Relaxed point defects in LaVO4 (I41/amd)

Each is one defect in a periodic cell, named by the atoms that it adds and removes. Nearby atoms may have rearranged, and its site needn't be the most stable one. Unless it was free, the lattice is the bulk crystal's, which may come from another functional.

La in place of one V atom (La9O32V7, charge +2, atomic moments summing to 1.7 μB), loosely relaxed in r2SCAN:
48
Lattice="0 7.468 -6.5431 7.468 0 -6.5431 -7.468 0 -6.5431" pbc="T T T"
O -1.352 5.779 -16.807
O 1.258 5.887 -16.811
V -0.034 5.807 -15.687
O -3.844 6.785 -14.983
O 3.518 6.704 -14.945
O 0.008 4.435 -14.699
O -0.184 7.071 -14.523
V -3.915 5.395 -13.969
La 0.017 2.111 -13.941
V 3.576 5.374 -13.874
O -2.581 5.337 -12.9
O 4.972 5.444 -12.861
O -5.21 5.405 -12.846
O 2.302 5.323 -12.7
La -0.251 5.768 -12.443
O -0.157 3.433 -12.109
O 3.818 3.025 -11.11
O -3.459 3.074 -11.029
O -0.684 1.062 -10.85
La 3.813 5.624 -10.654
La 1.416 3.277 -10.629
La -3.847 5.438 -10.645
O 1.212 5.709 -10.182
O -1.455 5.842 -10.133
O -1.163 1.657 -9.896
O 1.581 1.687 -9.188
V -0.122 5.788 -9.073
La 3.897 1.549 -8.851
La -3.835 1.718 -8.892
O 3.484 4.121 -8.601
O -3.89 4.077 -8.45
O -0.067 4.28 -8.222
O -0.064 6.999 -7.839
La 0.238 1.89 -7.336
O -2.354 1.761 -6.905
O 5.209 1.604 -6.742
O 2.565 1.864 -6.612
O -5.069 1.71 -6.534
La -0.095 5.541 -5.846
V -3.563 1.687 -5.676
V 3.921 1.779 -5.606
O 0.092 0.635 -5.17
O 0.086 3.278 -5.24
O -3.472 0.355 -4.618
O 3.832 0.465 -4.492
V 0.077 1.97 -4.107
O -1.248 1.979 -3.032
O 1.38 1.971 -2.971

La in place of one V atom (La9O32V7, charge +4), loosely relaxed in r2SCAN:
48
Lattice="0 7.468 -6.5431 7.468 0 -6.5431 -7.468 0 -6.5431" pbc="T T T"
O -1.309 5.861 -16.798
O 1.306 5.891 -16.795
V 0.007 5.876 -15.688
O -3.813 6.737 -14.967
O 3.605 6.724 -14.967
O 0.018 4.534 -14.643
O -0.091 7.229 -14.583
La 0.019 2.122 -14.03
V -3.814 5.368 -13.922
V 3.642 5.38 -13.883
O -5.125 5.348 -12.81
O -2.46 5.381 -12.846
O 2.332 5.363 -12.766
O 5.02 5.412 -12.841
La -0.133 5.934 -12.435
O -0.269 3.548 -12.065
O -0.822 0.942 -11.065
O -3.328 2.96 -11.001
O 3.495 2.984 -11.042
La 1.057 2.982 -10.619
La -3.775 5.396 -10.625
La 3.795 5.504 -10.638
O 1.237 5.438 -10.255
O -1.377 5.912 -10.148
O -1.228 1.545 -10.05
O -6.08 2.099 -9.508
O 1.531 1.593 -9.202
V -0.057 5.747 -9.101
La 3.965 1.572 -8.858
La -3.812 1.658 -8.911
O 3.647 4.069 -8.512
O -3.841 4.069 -8.449
O -0.123 4.264 -8.218
O 0.089 7.014 -7.934
La 0.1 2.027 -7.23
O -2.444 1.824 -6.824
O 5.265 1.474 -6.684
O 2.584 1.919 -6.646
O -5.201 1.625 -6.53
La -0.031 5.685 -5.843
V -3.708 1.684 -5.654
V 3.903 1.686 -5.605
O 0.1 0.766 -5.156
O 0.055 3.394 -5.216
O -3.521 0.368 -4.6
O 3.641 0.385 -4.526
V 0.082 2.096 -4.083
O -1.245 2.081 -3.003

La in place of one V atom (La9O32V7, charge -1, atomic moments summing to 0.9 μB), loosely relaxed in r2SCAN:
48
Lattice="0 7.468 -6.5431 7.468 0 -6.5431 -7.468 0 -6.5431" pbc="T T T"
O 1.352 5.697 -16.726
O -1.307 5.826 -16.749
V 0.014 5.688 -15.647
O -3.81 6.936 -14.992
O 3.835 6.94 -14.992
O -0.033 4.309 -14.66
O 0.033 6.962 -14.505
La -0.002 1.909 -14.035
V -3.711 5.615 -13.905
V 3.749 5.619 -13.904
O -5.026 5.508 -12.813
O 5.071 5.522 -12.817
O -2.393 5.7 -12.814
O 2.433 5.713 -12.81
La 0.018 5.51 -12.366
O 0.126 0.337 -12.254
O 0.009 3.28 -12.114
O -3.618 3.217 -11.082
O 3.633 3.227 -11.086
La -0.237 1.672 -10.643
La -3.705 5.631 -10.629
La 3.744 5.605 -10.631
O -1.319 5.428 -10.178
O 1.359 5.511 -10.181
O 1.399 1.866 -9.171
V 0.02 5.514 -9.1
O -1.541 1.98 -8.991
La -3.814 1.888 -8.874
La 3.634 1.881 -8.911
O -3.824 4.302 -8.45
O 3.848 4.295 -8.452
O -0.019 6.892 -8.124
O 0.062 4.247 -7.931
La 0.055 1.863 -7.232
O -5.088 1.918 -6.8
O 5.1 1.889 -6.757
O 2.451 1.841 -6.612
O -2.446 1.856 -6.598
La 0.023 5.542 -5.849
V -3.824 1.889 -5.626
V 3.828 1.879 -5.617
O -0.032 0.484 -5.155
O -0.027 3.187 -5.146
O -3.895 0.545 -4.55
O 3.955 0.556 -4.517
V -0.049 1.826 -4.098
O -1.383 1.839 -3.034
O 1.31 1.847 -3.046

La in place of one V atom (La9O32V7, charge +1, atomic moments summing to 0.8 μB), loosely relaxed in r2SCAN:
48
Lattice="0 7.468 -6.5431 7.468 0 -6.5431 -7.468 0 -6.5431" pbc="T T T"
O 1.237 5.92 -16.841
V -0.062 5.786 -15.72
O 3.704 6.719 -15.005
O -3.848 6.798 -15.016
O 0.078 4.409 -14.762
O -0.266 7.025 -14.528
La 0.039 2.076 -13.998
V -3.883 5.439 -13.963
V 3.62 5.412 -13.911
O -5.198 5.436 -12.856
O -2.566 5.439 -12.871
O 4.982 5.367 -12.849
O 2.32 5.521 -12.795
La -0.201 5.734 -12.475
O -0.14 3.471 -12.271
O 3.497 3.044 -11.092
O -3.458 3.087 -11.05
O -0.678 1.13 -10.708
La -3.844 5.457 -10.659
La 3.733 5.564 -10.666
La 1.015 3.045 -10.463
O 6.084 5.623 -10.27
O 1.22 5.59 -10.198
O -1.429 5.747 -10.15
O -1.153 1.853 -9.661
V -0.104 5.75 -9.079
O 1.658 1.539 -9.029
La -3.698 1.722 -8.929
La 3.903 1.615 -8.849
O -3.941 4.093 -8.462
O 3.579 4.134 -8.54
O -0.053 4.268 -8.186
O -0.06 6.975 -7.871
La 0.189 1.818 -7.318
O 5.221 1.621 -6.777
O -2.406 1.875 -6.796
O -5.103 1.602 -6.645
O 2.57 1.848 -6.562
La -0.099 5.543 -5.84
V -3.695 1.723 -5.666
V 3.949 1.765 -5.603
O 0.132 3.261 -5.261
O 0.099 0.605 -5.165
O -3.543 0.393 -4.611
O 3.841 0.438 -4.506
V 0.124 1.959 -4.121
O -1.219 1.993 -3.069
O 1.432 1.934 -3.007

La in place of one V atom (La9O32V7, charge +3, atomic moments summing to 2.6 μB), loosely relaxed in r2SCAN:
48
Lattice="0 7.468 -6.5431 7.468 0 -6.5431 -7.468 0 -6.5431" pbc="T T T"
O -1.344 5.777 -16.78
O 1.266 5.863 -16.794
V -0.023 5.807 -15.671
O 3.549 6.737 -14.953
O -3.839 6.786 -14.981
O -0.001 4.451 -14.651
O -0.122 7.119 -14.536
La 0.038 2.097 -14.008
V -3.897 5.403 -13.952
V 3.596 5.398 -13.88
O -2.553 5.36 -12.885
O 4.986 5.452 -12.852
O -5.199 5.42 -12.832
O 2.303 5.333 -12.73
La -0.229 5.844 -12.443
O -0.198 3.454 -12.048
O 3.702 3.034 -11.075
O -3.469 3.069 -11.04
O -0.697 0.879 -10.919
La 3.794 5.605 -10.654
La 1.294 3.171 -10.606
La -3.833 5.443 -10.643
O 1.21 5.607 -10.221
O -1.43 5.872 -10.136
O -1.141 1.507 -9.969
O -6.075 2.001 -9.51
O 1.564 1.591 -9.238
V -0.104 5.759 -9.083
La -3.815 1.725 -8.915
La 3.968 1.581 -8.846
O 3.491 4.117 -8.57
O -3.862 4.092 -8.451
O -0.08 4.237 -8.248
O -0.02 6.992 -7.869
La 0.176 1.931 -7.256
O -2.378 1.806 -6.875
O 5.238 1.642 -6.735
O 2.56 1.866 -6.654
O -5.122 1.71 -6.515
La -0.083 5.58 -5.821
V -3.61 1.714 -5.663
V 3.906 1.781 -5.621
O 0.097 0.674 -5.162
O 0.087 3.307 -5.233
O -3.477 0.389 -4.612
O 3.805 0.467 -4.514
V 0.093 2.007 -4.097
O -1.233 2.012 -3.025

La in place of one V atom (La9O32V7, charge +3, atomic moments summing to 2.5 μB), loosely relaxed in HSE06:
48
Lattice="0 7.468 -6.5431 7.468 0 -6.5431 -7.468 0 -6.5431" pbc="T T T"
O -1.314 5.764 -16.781
O 1.272 5.853 -16.801
V -0.004 5.808 -15.68
O -3.823 6.801 -14.992
O 3.585 6.747 -14.948
O 0.017 4.463 -14.677
O -0.087 7.118 -14.55
La 0.015 2.123 -13.956
V -3.882 5.428 -13.966
V 3.632 5.417 -13.877
O -5.175 5.443 -12.855
O -2.551 5.397 -12.904
O 5.009 5.464 -12.854
O 2.36 5.381 -12.728
La -0.215 5.804 -12.45
O -0.057 3.48 -12.091
O 3.7 3.028 -11.071
O -3.564 3.086 -11.052
O -0.722 0.884 -10.987
La -3.82 5.467 -10.651
La 3.828 5.639 -10.655
La 1.339 3.225 -10.574
O 1.21 5.605 -10.205
O -1.166 1.502 -10.05
O -1.422 5.813 -10.124
O 1.508 1.466 -9.243
V -0.106 5.73 -9.076
La -3.854 1.747 -8.913
La 3.983 1.581 -8.835
O 3.509 4.14 -8.569
O -3.843 4.117 -8.44
O -0.047 4.209 -8.252
O -0.043 6.937 -7.867
La 0.123 1.909 -7.218
O -2.403 1.805 -6.868
O 5.177 1.697 -6.724
O 2.522 1.855 -6.664
O -5.11 1.711 -6.518
La -0.055 5.535 -5.825
V -3.625 1.716 -5.662
V 3.847 1.805 -5.622
O 0.071 3.264 -5.2
O 0.063 0.662 -5.13
O -3.501 0.406 -4.608
O 3.781 0.498 -4.519
V 0.074 1.977 -4.062
O -1.242 1.995 -2.996
O 1.361 1.972 -2.94

La in place of one V atom (La9O32V7, charge +2, atomic moments summing to 1.7 μB), loosely relaxed in HSE06:
48
Lattice="0 7.468 -6.5431 7.468 0 -6.5431 -7.468 0 -6.5431" pbc="T T T"
O -1.325 5.757 -16.806
O 1.267 5.864 -16.808
V -0.016 5.794 -15.692
O -3.828 6.806 -14.979
O 3.549 6.708 -14.928
O 0.017 4.434 -14.714
O -0.148 7.056 -14.538
La -0.003 2.108 -13.958
V -3.898 5.426 -13.969
V 3.601 5.387 -13.861
O -5.189 5.429 -12.856
O -2.576 5.372 -12.903
O 4.982 5.455 -12.849
O 2.34 5.346 -12.695
La -0.253 5.765 -12.454
O -0.116 3.452 -12.144
O 3.788 3.021 -11.118
O -3.482 3.084 -11.03
O -0.677 0.994 -10.888
La 1.431 3.297 -10.628
La -3.836 5.454 -10.643
La 3.835 5.65 -10.642
O 1.192 5.677 -10.173
O -1.456 5.805 -10.129
O -1.149 1.583 -9.947
O 1.592 1.731 -9.151
V -0.136 5.76 -9.069
La -3.861 1.74 -8.895
La 3.889 1.564 -8.836
O 3.52 4.164 -8.593
O -3.87 4.096 -8.43
O -0.085 4.271 -8.213
O -0.077 6.954 -7.843
La 0.237 1.878 -7.33
O -2.398 1.761 -6.896
O 5.187 1.651 -6.735
O 2.56 1.864 -6.592
O -5.082 1.724 -6.541
La -0.075 5.508 -5.847
V -3.595 1.689 -5.68
V 3.907 1.798 -5.599
O 0.073 0.63 -5.166
O 0.073 3.245 -5.234
O -3.526 0.371 -4.619
O 3.824 0.488 -4.491
V 0.057 1.947 -4.104
O -1.258 1.962 -3.037
O 1.351 1.954 -2.973

La in place of one V atom (La9O32V7, charge +1, atomic moments summing to 0.8 μB), loosely relaxed in HSE06:
48
Lattice="0 7.468 -6.5431 7.468 0 -6.5431 -7.468 0 -6.5431" pbc="T T T"
O 1.226 5.924 -16.847
V -0.065 5.797 -15.73
O 3.707 6.712 -14.998
O -3.843 6.795 -15.01
O 0.08 4.429 -14.785
O -0.255 7.018 -14.528
La 0.032 2.087 -14.009
V -3.885 5.45 -13.956
V 3.633 5.411 -13.911
O -5.193 5.439 -12.858
O -2.571 5.442 -12.877
O 4.981 5.369 -12.849
O 2.34 5.524 -12.804
La -0.2 5.72 -12.481
O -0.092 3.477 -12.286
O 3.477 3.036 -11.095
O -3.46 3.086 -11.05
O -0.681 1.144 -10.685
La -3.845 5.465 -10.661
La 3.736 5.573 -10.667
La 1.016 3.043 -10.463
O 6.093 5.632 -10.277
O 1.211 5.564 -10.195
O -1.421 5.733 -10.146
O -1.142 1.851 -9.658
V -0.106 5.723 -9.084
O 1.665 1.585 -9.007
La -3.712 1.731 -8.927
La 3.893 1.613 -8.841
O -3.935 4.104 -8.459
O 3.581 4.155 -8.531
O -0.056 4.257 -8.193
O -0.067 6.943 -7.882
La 0.202 1.808 -7.308
O 5.217 1.637 -6.774
O -2.434 1.866 -6.79
O -5.11 1.606 -6.642
O 2.588 1.852 -6.548
La -0.095 5.506 -5.848
V -3.716 1.723 -5.667
V 3.958 1.773 -5.599
O 0.133 3.238 -5.254
O 0.094 0.605 -5.164
O -3.557 0.406 -4.617
O 3.85 0.456 -4.504
V 0.113 1.944 -4.119
O -1.219 1.986 -3.073
O 1.415 1.93 -3.015

La in place of one V atom (La9O32V7), loosely relaxed in HSE06:
48
Lattice="0 7.468 -6.5431 7.468 0 -6.5431 -7.468 0 -6.5431" pbc="T T T"
O 1.23 5.958 -16.878
V -0.07 5.85 -15.76
O 3.763 6.734 -15.018
O -3.86 6.816 -15.026
O 0.127 4.47 -14.849
O -0.259 7.011 -14.491
La 0.054 2.091 -14.066
V 3.659 5.441 -13.928
V -3.846 5.491 -13.95
O -5.172 5.432 -12.869
O 4.993 5.368 -12.852
O -2.548 5.544 -12.854
O 2.362 5.593 -12.837
La -0.138 5.724 -12.488
O -0.073 3.511 -12.399
O -3.386 3.099 -11.069
O 3.368 3.052 -11.086
La -3.836 5.48 -10.667
La 3.703 5.543 -10.672
O -0.695 0.993 -10.561
La 0.684 2.839 -10.452
O 6.081 5.584 -10.282
O 1.222 5.491 -10.201
O -1.4 5.705 -10.16
O -1.192 1.795 -9.437
V -0.084 5.695 -9.094
La -3.588 1.746 -8.951
O 1.702 1.607 -8.943
La 3.885 1.677 -8.855
O -3.93 4.129 -8.471
O 3.704 4.188 -8.499
O -0.084 4.261 -8.161
O -0.03 6.941 -7.916
La 0.16 1.799 -7.298
O 5.243 1.623 -6.818
O -2.479 1.923 -6.725
O -5.155 1.565 -6.642
O 2.628 1.9 -6.526
La -0.095 5.549 -5.845
V -3.789 1.745 -5.645
V 4.009 1.773 -5.61
O 0.153 3.274 -5.271
O 0.127 0.617 -5.156
O -3.589 0.431 -4.59
O 3.839 0.449 -4.53
V 0.153 1.98 -4.14
O -1.187 2.015 -3.101
O 1.457 1.969 -3.046

La in place of one V atom (La9O32V7, charge -1, atomic moments summing to 0.9 μB), loosely relaxed in HSE06:
48
Lattice="0 7.468 -6.5431 7.468 0 -6.5431 -7.468 0 -6.5431" pbc="T T T"
O 1.346 5.696 -16.724
O -1.299 5.822 -16.75
V 0.015 5.688 -15.652
O -3.812 6.925 -14.986
O 3.834 6.93 -14.99
O -0.032 4.32 -14.672
O 0.028 6.948 -14.512
La -0.004 1.928 -14.032
V -3.714 5.61 -13.905
V 3.747 5.62 -13.906
O -5.021 5.504 -12.82
O 5.062 5.523 -12.825
O -2.404 5.7 -12.822
O 2.44 5.713 -12.817
La 0.016 5.487 -12.365
O 0.143 0.346 -12.251
O -0.007 3.262 -12.11
O -3.627 3.208 -11.088
O 3.646 3.215 -11.095
La -0.245 1.653 -10.636
La -3.703 5.63 -10.634
La 3.743 5.605 -10.634
O -1.309 5.439 -10.17
O 1.352 5.52 -10.175
O 1.387 1.853 -9.165
V 0.023 5.522 -9.096
O -1.532 2.006 -8.996
La -3.814 1.89 -8.876
La 3.61 1.88 -8.909
O 3.847 4.303 -8.45
O -3.829 4.312 -8.448
O -0.019 6.885 -8.123
O 0.064 4.266 -7.928
La 0.07 1.864 -7.234
O -5.069 1.919 -6.801
O 5.085 1.885 -6.749
O 2.452 1.841 -6.602
O -2.45 1.854 -6.603
La 0.026 5.536 -5.85
V -3.812 1.885 -5.631
V 3.819 1.877 -5.618
O -0.027 0.5 -5.146
O -0.023 3.176 -5.141
O -3.881 0.553 -4.557
O 3.947 0.565 -4.519
V -0.046 1.829 -4.091
O -1.372 1.844 -3.034
O 1.304 1.849 -3.04

La in place of one V atom (La9O32V7, charge -2), relaxed in HSE06:
48
Lattice="0 7.468 -6.5431 7.468 0 -6.5431 -7.468 0 -6.5431" pbc="T T T"
O -1.337 5.76 -16.751
O 1.336 5.756 -16.75
V -0.001 5.694 -15.682
O -3.866 6.903 -14.988
O 3.863 6.904 -14.989
O -0.003 4.314 -14.741
O -0.001 6.938 -14.513
La 0.001 1.867 -14.02
V -3.735 5.6 -13.905
V 3.734 5.6 -13.905
O -5.039 5.472 -12.823
O 5.037 5.47 -12.822
O -2.431 5.73 -12.822
O 2.43 5.731 -12.823
La -0.001 5.548 -12.417
O -0.001 0.36 -12.241
O 0.002 3.372 -12.241
O -3.58 3.202 -11.062
O 3.576 3.202 -11.061
La -0.002 1.867 -10.636
La -3.736 5.599 -10.634
La 3.733 5.599 -10.633
O -1.337 5.439 -10.208
O 1.336 5.442 -10.208
V -0.001 5.507 -9.139
O -1.508 1.865 -9.027
O 1.505 1.868 -9.029
La -3.686 1.866 -8.85
La 3.683 1.867 -8.849
O -3.862 4.296 -8.444
O 3.864 4.297 -8.444
O -0.003 6.888 -8.201
O 0.001 4.264 -7.971
La 0 1.867 -7.245
O -5.07 1.867 -6.755
O 5.07 1.866 -6.754
O -2.446 1.864 -6.525
O 2.445 1.864 -6.528
La -0.001 5.651 -5.874
V -3.827 1.866 -5.586
V 3.825 1.866 -5.588
O 0.001 0.524 -5.141
O -0.002 3.207 -5.142
O -3.892 0.529 -4.517
O 3.89 0.53 -4.518
V -0.001 1.866 -4.093
O -1.341 1.868 -3.041
O 1.339 1.865 -3.041

La in place of one V atom (La9O32V7, charge +4), loosely relaxed in HSE06:
48
Lattice="0 7.468 -6.5431 7.468 0 -6.5431 -7.468 0 -6.5431" pbc="T T T"
O -1.253 5.809 -16.768
O 1.33 5.814 -16.774
V 0.047 5.813 -15.665
O 3.692 6.723 -14.969
O -3.763 6.787 -14.981
O 0.031 4.49 -14.604
O -0.007 7.172 -14.577
La -0.04 2.093 -14.044
V -3.75 5.432 -13.924
V 3.716 5.397 -13.888
O -5.071 5.402 -12.838
O -2.411 5.441 -12.847
O 2.411 5.39 -12.783
O 5.072 5.424 -12.829
La -0.069 5.943 -12.454
O -0.177 3.54 -12.006
O -3.565 3.011 -11.062
O -0.878 0.886 -11.001
O 3.465 3.005 -11.01
La 1.112 3.019 -10.631
La -3.742 5.422 -10.64
La 3.847 5.543 -10.64
O 1.267 5.395 -10.269
O -1.326 5.875 -10.143
O -1.261 1.484 -10.016
O 1.526 1.698 -9.258
V -0.028 5.707 -9.103
La -3.894 1.709 -8.931
La 3.953 1.593 -8.841
O 3.715 4.135 -8.492
O -3.765 4.085 -8.445
O -0.084 4.213 -8.255
O 0.093 6.952 -7.935
La 0.049 1.983 -7.224
O -2.526 1.829 -6.811
O 5.168 1.634 -6.702
O 2.477 1.836 -6.709
O -5.277 1.685 -6.464
La 0.025 5.615 -5.822
V -3.764 1.706 -5.641
V 3.79 1.735 -5.636
O 0.049 0.739 -5.154
O 0.034 3.332 -5.223
O -3.587 0.401 -4.608
O 3.651 0.433 -4.545
V 0.042 2.055 -4.089
O 1.312 2.036 -2.951
O -1.279 2.051 -3.026

V in place of one La atom (La7O32V9, charge +2), loosely relaxed in r2SCAN:
48
Lattice="0 7.468 -6.5431 7.468 0 -6.5431 -7.468 0 -6.5431" pbc="T T T"
V -0.007 5.588 -15.769
O -3.281 6.905 -14.932
O 3.269 6.907 -14.936
O -0.011 4.187 -14.838
O -0.016 6.993 -14.842
La -0.002 2.004 -13.95
V -3.084 5.601 -13.859
V 3.062 5.601 -13.865
O -4.422 5.599 -12.835
O -1.515 5.602 -12.808
O 1.497 5.601 -12.814
O 4.397 5.597 -12.842
V -0.009 5.603 -11.844
O 0.003 0.913 -11.728
O -0.002 3.737 -11.596
O -3.701 3.199 -11.122
O 3.697 3.196 -11.12
V 0.001 2.202 -10.623
La -3.749 5.602 -10.515
La 3.755 5.603 -10.524
O -6.156 5.589 -10.392
O 6.161 5.588 -10.411
O -1.287 5.615 -10.132
O 1.297 5.613 -10.13
O -1.314 2.091 -9.539
O 1.314 2.089 -9.537
La -3.735 1.868 -8.962
La 3.734 1.866 -8.96
V 0.007 5.604 -8.98
O -4.197 4.296 -8.394
O 4.187 4.299 -8.39
O 0.007 4.286 -7.885
O 0.009 6.9 -7.859
La -0.001 1.705 -7.403
O -5.06 1.852 -6.792
O -2.413 1.883 -6.788
O 2.41 1.881 -6.787
O 5.057 1.854 -6.792
La 0.018 5.566 -5.798
V -3.738 1.867 -5.682
V 3.735 1.867 -5.681
O 0.001 2.84 -5.193
O -0.003 0.016 -5.073
O -3.706 0.536 -4.578
O 3.708 0.538 -4.576
V -0.001 1.54 -4.09
O -1.315 1.639 -3.005
O 1.312 1.636 -3.004

V in place of one La atom (La7O32V9, atomic moments summing to 1.9 μB), loosely relaxed in r2SCAN:
48
Lattice="0 7.468 -6.5431 7.468 0 -6.5431 -7.468 0 -6.5431" pbc="T T T"
O -1.319 5.595 -16.726
O 1.314 5.594 -16.708
V -0.003 5.596 -15.569
O -3.698 6.929 -14.995
O 3.558 6.908 -14.948
O 0.003 4.219 -14.587
O -0.001 6.978 -14.597
La 0.019 1.979 -13.928
V -3.728 5.596 -13.878
V 3.48 5.594 -13.85
O -5.097 5.597 -12.806
O -2.442 5.597 -12.795
O 4.866 5.597 -12.838
O 2.128 5.593 -12.681
O 0.014 0.807 -11.731
O 0.108 3.577 -11.667
V 0.372 5.591 -11.701
O -3.749 3.185 -11.154
O 3.786 3.183 -11.176
La -3.731 5.593 -10.656
V 0.041 2.136 -10.64
La 3.768 5.594 -10.585
O -1.216 5.586 -10.183
O 1.369 5.588 -10.004
O -1.297 2.073 -9.57
O 1.349 2.019 -9.537
La -3.711 1.846 -8.986
La 3.757 1.875 -8.988
V -0.029 5.588 -8.934
O -3.905 4.28 -8.403
O 3.769 4.262 -8.45
O -0.081 6.908 -7.853
O -0.079 4.278 -7.841
La 0.023 1.745 -7.382
O -2.384 1.823 -6.821
O 2.43 1.838 -6.809
O -5.04 1.881 -6.808
O 5.084 1.898 -6.822
V -3.709 1.85 -5.72
V 3.76 1.869 -5.72
La -0.02 5.602 -5.688
O 0.015 2.903 -5.185
O 0.108 0.131 -5.121
O -3.746 0.534 -4.61
O 3.788 0.538 -4.629
V 0.039 1.575 -4.096
O -1.298 1.65 -3.025
O 1.346 1.696 -2.993

V in place of one La atom (La7O32V9, charge -2, atomic moments summing to 1.9 μB), loosely relaxed in r2SCAN:
48
Lattice="0 7.468 -6.5431 7.468 0 -6.5431 -7.468 0 -6.5431" pbc="T T T"
O -1.342 5.604 -16.716
O 1.306 5.594 -16.703
V -0.017 5.6 -15.571
O -3.716 6.939 -15.01
O 3.618 6.923 -14.997
O -0.026 4.224 -14.581
O -0.019 6.981 -14.589
La 0.021 1.95 -13.937
V -3.729 5.601 -13.901
V 3.552 5.6 -13.878
O -5.086 5.602 -12.815
O -2.425 5.601 -12.83
O 2.215 5.599 -12.764
O 4.923 5.602 -12.816
O 0.006 0.708 -11.765
V 0.259 5.595 -11.76
O 0.104 3.435 -11.68
O -3.741 3.197 -11.165
O 3.78 3.19 -11.173
V 0.034 2.041 -10.657
La -3.717 5.598 -10.661
La 3.712 5.598 -10.618
O -1.285 5.596 -10.197
O 1.359 5.6 -10.022
O -1.311 2.014 -9.571
O 1.352 1.958 -9.541
La -3.71 1.865 -9.003
La 3.756 1.869 -9.005
V -0.042 5.598 -8.981
O -3.846 4.277 -8.453
O 3.753 4.263 -8.465
O -0.079 4.278 -7.863
O -0.073 6.922 -7.866
La 0.017 1.783 -7.394
O -2.383 1.835 -6.846
O 2.425 1.848 -6.843
O -5.043 1.879 -6.842
O 5.086 1.897 -6.847
V -3.713 1.857 -5.736
V 3.755 1.873 -5.737
La -0.038 5.599 -5.721
O 0.003 3.02 -5.223
O 0.107 0.293 -5.133
O -3.745 0.532 -4.619
O 3.78 0.541 -4.63
V 0.034 1.688 -4.112
O -1.312 1.716 -3.025
O 1.353 1.778 -2.999

V in place of one La atom (La7O32V9, charge -1, atomic moments summing to 2.7 μB), loosely relaxed in r2SCAN:
48
Lattice="0 7.468 -6.5431 7.468 0 -6.5431 -7.468 0 -6.5431" pbc="T T T"
O -1.349 5.593 -16.713
O 1.295 5.59 -16.696
V -0.027 5.592 -15.562
O -3.716 6.932 -15
O 3.585 6.919 -14.969
O -0.032 4.221 -14.567
O -0.032 6.969 -14.578
La 0.04 1.957 -13.906
V -3.738 5.598 -13.884
V 3.519 5.595 -13.857
O -5.097 5.597 -12.805
O -2.438 5.598 -12.817
O 4.896 5.598 -12.817
O 2.184 5.593 -12.746
O 0.018 0.707 -11.739
O 0.118 3.432 -11.658
V 0.261 5.582 -11.745
O -3.73 3.192 -11.155
O 3.801 3.181 -11.169
V 0.054 2.039 -10.636
La -3.74 5.597 -10.648
La 3.708 5.592 -10.608
O -1.293 5.588 -10.176
O 1.342 5.586 -10.003
O -1.294 2.014 -9.554
O 1.371 1.952 -9.521
La -3.687 1.864 -8.977
La 3.776 1.868 -8.981
V -0.056 5.59 -8.968
O 3.754 4.262 -8.453
O -3.879 4.275 -8.428
O -0.093 4.27 -7.861
O -0.091 6.914 -7.866
La 0.04 1.759 -7.374
O -2.366 1.826 -6.81
O 2.449 1.849 -6.799
O -5.02 1.876 -6.8
O 5.1 1.897 -6.81
V -3.692 1.852 -5.714
V 3.775 1.872 -5.711
La -0.046 5.592 -5.714
O 0.017 2.997 -5.196
O 0.125 0.278 -5.109
O -3.727 0.532 -4.611
O 3.799 0.543 -4.622
V 0.054 1.672 -4.086
O -1.293 1.701 -3.002
O 1.372 1.77 -2.973

V in place of one La atom (La7O32V9, charge +1, atomic moments summing to 0.9 μB), loosely relaxed in r2SCAN:
48
Lattice="0 7.468 -6.5431 7.468 0 -6.5431 -7.468 0 -6.5431" pbc="T T T"
O -1.283 5.595 -16.733
O 1.328 5.598 -16.727
V 0.03 5.596 -15.572
O -3.708 6.924 -15.006
O 3.552 6.904 -14.936
O 0.051 4.203 -14.617
O 0.045 6.992 -14.622
La 0.003 1.992 -13.954
V -3.747 5.592 -13.888
V 3.478 5.592 -13.858
O 4.863 5.594 -12.857
O -5.121 5.593 -12.82
O -2.478 5.593 -12.792
O 2.105 5.591 -12.627
O 0.012 0.924 -11.722
O 0.121 3.767 -11.649
V 0.508 5.593 -11.649
O 0.122 7.417 -11.646
O -3.774 3.175 -11.157
O 3.783 3.187 -11.184
La -3.73 5.594 -10.669
V 0.027 2.238 -10.647
La 3.839 5.594 -10.571
O -1.23 5.592 -10.088
O 1.381 5.591 -10.026
O -1.296 2.131 -9.582
O 1.321 2.097 -9.551
La -3.726 1.836 -8.993
La 3.746 1.879 -8.993
V -0.035 5.594 -8.885
O 3.759 4.259 -8.463
O -3.914 4.28 -8.393
O -0.079 4.276 -7.815
O -0.078 6.917 -7.822
La 0.004 1.732 -7.406
O -2.396 1.807 -6.833
O 2.412 1.819 -6.822
O -5.056 1.896 -6.82
O 5.072 1.912 -6.83
V -3.723 1.853 -5.729
V 3.744 1.863 -5.729
La -0.002 5.604 -5.684
O 0.012 2.788 -5.175
O -3.77 0.542 -4.613
O 3.786 0.53 -4.64
V 0.028 1.477 -4.098
O -1.297 1.595 -3.034
O 1.323 1.622 -3.004

V in place of one La atom (La7O32V9, charge +2), loosely relaxed in HSE06:
48
Lattice="0 7.468 -6.5431 7.468 0 -6.5431 -7.468 0 -6.5431" pbc="T T T"
V -0.004 5.591 -15.798
O -0.009 4.205 -14.87
O -3.264 6.893 -14.934
O 3.254 6.894 -14.938
O -0.012 6.98 -14.875
La -0.002 2.019 -13.946
V -3.057 5.601 -13.872
V 3.037 5.601 -13.877
O 4.346 5.599 -12.851
O -4.371 5.599 -12.847
O -1.49 5.603 -12.797
O 1.47 5.603 -12.804
V -0.008 5.6 -11.842
O 0.001 0.967 -11.712
O -0.003 3.751 -11.59
O -3.706 3.187 -11.126
O 3.702 3.186 -11.124
V 0 2.229 -10.602
La -3.746 5.603 -10.521
La 3.753 5.603 -10.524
O -6.157 5.589 -10.416
O 6.165 5.589 -10.434
O -1.284 5.61 -10.117
O 1.293 5.609 -10.114
O -1.307 2.108 -9.53
O 1.305 2.105 -9.528
La -3.736 1.868 -8.961
La 3.732 1.866 -8.962
V 0.005 5.602 -8.977
O -4.212 4.308 -8.395
O 4.202 4.31 -8.391
O 0.005 4.299 -7.88
O 0.007 6.884 -7.856
La -0.002 1.691 -7.4
O -5.049 1.856 -6.787
O -2.422 1.88 -6.784
O 2.42 1.877 -6.784
O 5.046 1.855 -6.787
La 0.021 5.563 -5.801
V -3.737 1.867 -5.683
V 3.734 1.867 -5.683
O 0.001 2.786 -5.178
O -0.003 0.002 -5.06
O -3.707 0.548 -4.582
O 3.708 0.549 -4.58
V -0.002 1.514 -4.069
O -1.307 1.625 -2.993
O 1.303 1.623 -2.993
